Relaxed point defects in PbBa2O4 (Pbam)

Each is one defect in a periodic cell, named by the atoms that it adds and removes. Nearby atoms may have rearranged, and its site needn't be the most stable one. Unless it was free, the lattice is the bulk crystal's, which may come from another functional.

One Pb vacancy (Ba24O48Pb11), relaxed in r2SCAN:
83
Lattice="6.5301 -10.641 0 0 21.282 0 -13.0602 10.641 10.8064" pbc="T T T"
Pb 3.28 -5.325 0.004
O 4.098 -3.369 0.009
O 5.716 2.003 0.045
Pb 3.309 5.322 0.021
O 4.177 7.305 0.018
O 0.772 8.677 0.021
Pb -0.01 10.657 0.038
O 2.422 14.046 0.028
O 5.557 -8.343 0.093
O 2.458 3.355 0.063
O 1.855 -4.651 1.815
Ba 2.872 -1.948 1.804
Ba 3.794 1.953 1.806
Ba 0.357 3.531 1.803
O 1.933 5.896 1.808
Ba -0.443 7.213 1.809
Ba 2.758 8.691 1.821
O -1.411 10.113 1.77
O 1.355 11.191 1.765
Ba 3.815 12.476 1.817
Ba 0.508 14.153 1.819
O -1.872 15.402 1.795
Ba -0.472 18.031 1.825
O -1.931 4.867 1.864
O -1.896 20.674 2.821
Pb 0.007 10.668 3.485
O 0.904 -1.785 3.594
O -0.68 1.966 3.644
O -4.071 3.385 3.605
Pb -3.271 5.347 3.632
O -2.444 7.305 3.641
O 0.809 8.681 3.579
O -0.824 12.644 3.569
O -4.065 13.95 3.603
Pb -3.23 15.907 3.614
O -2.343 17.815 3.613
Pb -0.265 -0.074 4.057
O -1.426 10.105 5.086
Ba -3.674 19.393 5.307
O -5.213 21.833 5.343
Ba -0.399 -3.484 5.439
Ba -2.823 1.923 5.408
O -1.883 4.731 5.392
O -4.618 5.867 5.448
Ba -0.417 7.141 5.363
O -1.879 15.352 5.428
O -4.607 16.488 5.382
Ba -6.064 24.705 5.419
Ba -3.661 8.778 5.517
O -5.227 11.187 5.534
Ba -2.81 12.543 5.46
Ba -6.05 14.063 5.454
O -1.449 -0.549 5.816
Pb -6.744 21.185 6.883
O -2.377 17.884 7.148
O -5.679 19.367 7.127
O -4.05 3.324 7.232
Pb -3.231 5.272 7.238
O -2.365 7.178 7.211
Pb -3.24 15.95 7.215
O -7.24 23.227 7.192
O -5.719 8.672 7.256
O -7.336 12.629 7.271
O -4.055 13.997 7.258
Pb -6.506 10.661 7.411
O -8.417 20.664 8.071
Ba -10.151 8.71 8.921
Ba -6.95 7.147 9.029
Ba -6.029 14.127 9.042
O -4.641 16.584 8.999
Ba -6.981 18.004 8.985
Ba -10.298 19.326 9.021
O -8.423 26.094 8.996
Ba -6.108 3.329 9.111
O -4.6 5.853 9.051
O -7.895 10.115 9.105
O -5.152 11.202 9.116
Ba -9.276 12.565 9.054
O -8.394 15.422 9.059
Ba -9.224 23.11 9.078
O -4.998 0.339 9.36
O -11.533 10.407 10.682
O -12.173 30.351 10.699
